Relaxed crystal structures

CsAgI2 (I-4m2), relaxed in r2SCAN+rVV10:
{"group": "I-4m2", "cell": {"a": 4.632, "c": 15.015}, "sites": [["Cs", "2a", 0, 0, 0], ["Ag", "2c", 0, 0.5, 0.25], ["I", "4e", 0, 0, 0.3591]]}

CsCuCl2 (I-4m2), relaxed in r2SCAN+rVV10:
{"group": "I-4m2", "cell": {"a": 4.046, "c": 12.6}, "sites": [["Cs", "2a", 0, 0, 0], ["Cu", "2c", 0, 0.5, 0.25], ["Cl", "4e", 0, 0, 0.3437]]}

CsCuBr2 (I-4m2), relaxed in r2SCAN+rVV10:
{"group": "I-4m2", "cell": {"a": 4.232, "c": 13.25}, "sites": [["Cs", "2a", 0, 0, 0], ["Cu", "2c", 0, 0.5, 0.25], ["Br", "4e", 0, 0, 0.3461]]}

Cs3PtF (Pm-3m), relaxed in r2SCAN+rVV10:
{"group": "Pm-3m", "cell": {"a": 5.581}, "sites": [["Pt", "1a", 0, 0, 0], ["F", "1b", 0.5, 0.5, 0.5], ["Cs", "3c", 0, 0.5, 0.5]]}

Cs2AgF3 (Immm), relaxed in r2SCAN+rVV10:
{"group": "Immm", "cell": {"a": 3.917, "b": 4.646, "c": 14.876}, "sites": [["Cs", "4i", 0, 0, 0.3508], ["Ag", "2a", 0, 0, 0], ["F", "4i", 0, 0, 0.1526], ["F", "2d", 0.5, 0, 0.5]]}

CsAgCl2 (I-4m2), relaxed in r2SCAN+rVV10:
{"group": "I-4m2", "cell": {"a": 4.173, "c": 13.667}, "sites": [["Cs", "2a", 0, 0, 0], ["Ag", "2c", 0, 0.5, 0.25], ["Cl", "4e", 0, 0, 0.3614]]}

Cs2AgCl3 (Immm), relaxed in r2SCAN+rVV10:
{"group": "Immm", "cell": {"a": 4.519, "b": 5.353, "c": 17.203}, "sites": [["Cs", "4i", 0, 0, 0.3518], ["Ag", "2a", 0, 0, 0], ["Cl", "4i", 0, 0, 0.1507], ["Cl", "2d", 0.5, 0, 0.5]]}

Cs2Pt (P4/nmm), relaxed in r2SCAN+rVV10:
{"group": "P4/nmm", "origin": 1, "cell": {"a": 5.265, "c": 8.492}, "sites": [["Cs", "2a", 0, 0, 0], ["Cs", "2c", 0, 0.5, 0.6306], ["Pt", "2c", 0, 0.5, 0.2448]]}
